Relaxed structures from a DFT study of a neutral Ge atom on Ga's site in clean GaN(0001)-2×2 with Ga adatoms

They can include metastable forms and reference structures, such as a clean host or a free molecule. Learned potentials proposed many of the starting structures, and made any amorphous part.

A slab (B3F9Ga62GeH9N60), relaxed in r2SCAN+rVV10 with the first 45 atoms held:
144
Lattice="11.0051 0 0 -5.5026 9.5307 0 0 0 27.5" pbc="T T F"
F 0.544 0.077 6
F 2.546 1.078 6
F 7.915 2.021 6
F 6.047 3.254 6
F 8.049 4.255 6
F 2.412 5.198 6
F 0.545 6.431 6
F 2.546 7.432 6
F -3.091 8.375 6
B 1.834 0 6.457
B 7.337 3.177 6.457
B 1.834 6.354 6.457
H 7.337 0 6.987
H -0.917 1.588 6.987
H 4.586 1.588 6.987
H 1.834 3.177 6.987
H -0.917 4.765 6.987
H 4.585 4.765 6.987
H -3.668 6.354 6.987
H -0.917 7.942 6.987
H 4.585 7.942 6.987
N 1.834 0 7.997
N 7.337 0 7.997
N -0.917 1.588 7.997
N 4.586 1.588 7.997
N 1.834 3.177 7.997
N 7.337 3.177 7.997
N -0.917 4.765 7.997
N 4.585 4.765 7.997
N -3.668 6.354 7.997
N 1.834 6.354 7.997
N -0.917 7.942 7.997
N 4.585 7.942 7.997
Ga 3.668 0 8.635
Ga 9.171 0 8.635
Ga 0.917 1.588 8.635
Ga 6.42 1.588 8.635
Ga -1.834 3.177 8.635
Ga 3.668 3.177 8.635
Ga 0.917 4.765 8.635
Ga 6.42 4.765 8.635
Ga -1.834 6.354 8.635
Ga 3.668 6.354 8.635
Ga -4.585 7.942 8.635
Ga 0.917 7.942 8.635
N 3.676 0.004 10.584
N 9.171 0.001 10.57
N 0.916 1.597 10.58
N 6.413 1.583 10.583
N -1.829 3.176 10.577
N 3.668 3.177 10.571
N 0.917 4.757 10.583
N 6.412 4.77 10.58
N 3.676 6.35 10.583
N -1.835 6.354 10.57
N 0.914 7.947 10.574
N 6.418 7.937 10.577
Ga 1.831 0 11.218
Ga -0.915 1.59 11.233
Ga 4.585 1.589 11.217
Ga 1.834 3.175 11.218
Ga 7.338 3.179 11.218
Ga -0.918 4.764 11.232
Ga 4.587 4.764 11.218
Ga 1.831 6.359 11.218
Ga 7.334 6.353 11.233
Ga -0.913 7.942 11.233
Ga 4.588 7.942 11.232
Ga 1.832 9.527 11.233
N 1.829 0.002 13.162
N 7.327 0.003 13.17
N -0.901 1.591 13.171
N 4.555 1.642 13.188
N 1.893 3.172 13.189
N 7.338 3.182 13.162
N 4.56 4.712 13.19
N -0.907 4.763 13.169
N 7.327 6.342 13.17
N 1.829 6.362 13.162
N 4.583 7.933 13.169
N -0.914 7.952 13.171
Ga 9.17 0.002 13.827
Ga 6.443 1.597 13.832
Ga -1.83 3.175 13.827
Ge 3.667 3.179 13.823
Ga 0.917 4.787 13.831
Ga -1.836 6.356 13.827
Ga 3.65 6.365 13.831
Ga 6.42 7.938 13.827
Ga -1.853 9.515 13.832
Ga 0.914 1.566 13.861
Ga 6.441 4.757 13.861
Ga 0.915 7.947 13.855
N 3.667 3.179 15.688
N 3.663 6.348 15.75
N 9.169 0.004 15.752
N 0.919 1.587 15.805
N 6.427 1.589 15.752
N 9.168 3.171 15.752
N 0.925 4.767 15.75
N 6.42 4.763 15.805
N -1.838 6.357 15.752
N -4.579 7.941 15.753
N 0.917 7.942 15.806
N -1.839 9.524 15.751
Ga 7.355 0.021 16.442
Ga 4.598 1.567 16.416
Ga 10.057 1.588 16.443
Ga 1.829 3.201 16.436
Ga 7.356 3.151 16.447
Ga -0.921 4.765 16.42
Ga 4.567 4.782 16.435
Ga 1.847 6.332 16.446
Ga -3.652 6.381 16.444
Ga -0.944 7.937 16.442
Ga 4.587 7.945 16.42
Ga -3.656 9.502 16.447
N 4.58 1.597 18.271
N -0.916 4.765 18.283
N 4.585 7.94 18.283
N 7.35 0.027 18.402
N 10.061 1.587 18.403
N 1.853 3.202 18.383
N 7.352 3.152 18.404
N 4.554 4.761 18.383
N 1.847 6.33 18.403
N -3.654 6.376 18.403
N -0.947 7.944 18.402
N -3.655 9.505 18.404
Ga 0.917 1.587 18.743
Ga 6.418 4.763 18.743
Ga 0.915 7.943 18.742
Ga 3.68 0.026 19.17
Ga 6.39 1.591 19.169
Ga -1.819 3.199 19.174
Ga 3.68 3.156 19.168
Ga 0.891 4.764 19.169
Ga -1.819 6.329 19.172
Ga 3.681 6.374 19.17
Ga 6.392 7.94 19.174
Ga 3.681 9.504 19.172
Ga 4.583 1.593 20.848
Ga -0.913 4.763 20.853
Ga 4.587 7.938 20.853

A slab (B3F9Ga62GeH9N60), relaxed in r2SCAN+rVV10 with the first 45 atoms held:
144
Lattice="11.0051 0 0 -5.5026 9.5307 0 0 0 27.5" pbc="T T F"
F 0.544 0.077 6
F 2.546 1.078 6
F 7.915 2.021 6
F 6.047 3.254 6
F 8.049 4.255 6
F 2.412 5.198 6
F 0.545 6.431 6
F 2.546 7.432 6
F -3.091 8.375 6
B 1.834 0 6.457
B 7.337 3.177 6.457
B 1.834 6.354 6.457
H 7.337 0 6.987
H -0.917 1.588 6.987
H 4.586 1.588 6.987
H 1.834 3.177 6.987
H -0.917 4.765 6.987
H 4.585 4.765 6.987
H -3.668 6.354 6.987
H -0.917 7.942 6.987
H 4.585 7.942 6.987
N 1.834 0 7.997
N 7.337 0 7.997
N -0.917 1.588 7.997
N 4.586 1.588 7.997
N 1.834 3.177 7.997
N 7.337 3.177 7.997
N -0.917 4.765 7.997
N 4.585 4.765 7.997
N -3.668 6.354 7.997
N 1.834 6.354 7.997
N -0.917 7.942 7.997
N 4.585 7.942 7.997
Ga 3.668 0 8.635
Ga 9.171 0 8.635
Ga 0.917 1.588 8.635
Ga 6.42 1.588 8.635
Ga -1.834 3.177 8.635
Ga 3.668 3.177 8.635
Ga 0.917 4.765 8.635
Ga 6.42 4.765 8.635
Ga -1.834 6.354 8.635
Ga 3.668 6.354 8.635
Ga -4.585 7.942 8.635
Ga 0.917 7.942 8.635
N 3.671 0 10.583
N 9.173 0.003 10.575
N 0.913 1.594 10.576
N 6.416 1.583 10.577
N -1.826 3.174 10.583
N 3.665 3.177 10.575
N 0.916 4.756 10.583
N 6.416 4.771 10.576
N -1.834 6.354 10.569
N 3.675 6.354 10.577
N 0.913 7.948 10.576
N 6.418 7.94 10.583
Ga 1.832 0.004 11.2
Ga -0.913 1.59 11.217
Ga 4.589 1.587 11.233
Ga 1.831 3.173 11.217
Ga 7.334 3.178 11.217
Ga -0.918 4.767 11.233
Ga 4.589 4.768 11.233
Ga 1.834 6.357 11.217
Ga 7.335 6.35 11.233
Ga -0.914 7.942 11.233
Ga 4.585 7.939 11.233
Ga 1.83 9.529 11.233
N 7.346 -0.001 13.171
N 1.802 0.055 13.181
N -0.854 1.588 13.189
N 4.588 1.59 13.17
N 1.804 3.122 13.188
N 7.344 3.178 13.162
N -0.919 4.77 13.17
N 4.582 4.757 13.171
N 1.829 6.348 13.162
N -3.672 6.36 13.171
N -0.92 7.948 13.171
N 4.583 7.941 13.17
Ga 3.684 0.005 13.832
Ge 0.918 1.587 13.839
Ga 6.429 1.59 13.827
Ga -1.841 3.195 13.832
Ga 3.686 3.173 13.837
Ga 0.905 4.78 13.832
Ga 3.662 6.346 13.827
Ga -1.839 6.362 13.832
Ga 6.408 7.931 13.833
Ga 3.663 9.514 13.837
Ga 6.421 4.764 13.85
Ga 0.918 7.941 13.85
N 0.917 1.588 15.723
N 9.168 0.004 15.755
N 6.426 1.588 15.753
N 3.665 3.18 15.755
N 9.168 3.173 15.752
N 0.922 4.765 15.753
N 6.42 4.765 15.803
N 3.665 6.348 15.752
N -1.838 6.359 15.756
N -4.581 7.942 15.753
N 0.917 7.942 15.803
N -1.837 9.526 15.752
Ga 7.346 0.024 16.443
Ga 4.59 1.588 16.425
Ga 10.043 1.589 16.436
Ga 1.856 3.216 16.437
Ga 7.347 3.153 16.443
Ga -0.919 4.768 16.425
Ga 4.56 4.769 16.442
Ga 1.85 6.333 16.443
Ga -3.653 6.375 16.443
Ga -0.943 7.939 16.442
Ga 4.583 7.938 16.425
Ga -3.646 9.491 16.437
N 4.586 1.588 18.286
N -0.918 4.765 18.286
N 4.584 7.94 18.286
N 7.351 0.025 18.403
N 10.068 1.588 18.386
N 1.844 3.194 18.386
N 7.351 3.151 18.403
N 4.556 4.765 18.403
N 1.848 6.328 18.403
N -3.655 6.379 18.403
N -0.946 7.942 18.403
N -3.659 9.513 18.386
Ga 6.419 4.764 18.741
Ga 0.917 7.941 18.741
Ga 0.917 1.587 18.753
Ga 3.68 0.023 19.172
Ga 6.391 1.588 19.175
Ga -1.82 3.198 19.171
Ga 3.68 3.152 19.169
Ga 0.89 4.763 19.172
Ga -1.821 6.329 19.174
Ga 3.682 6.376 19.176
Ga 6.392 7.943 19.171
Ga 3.683 9.507 19.17
Ga 4.578 1.59 20.855
Ga -0.914 4.761 20.855
Ga 4.589 7.95 20.856
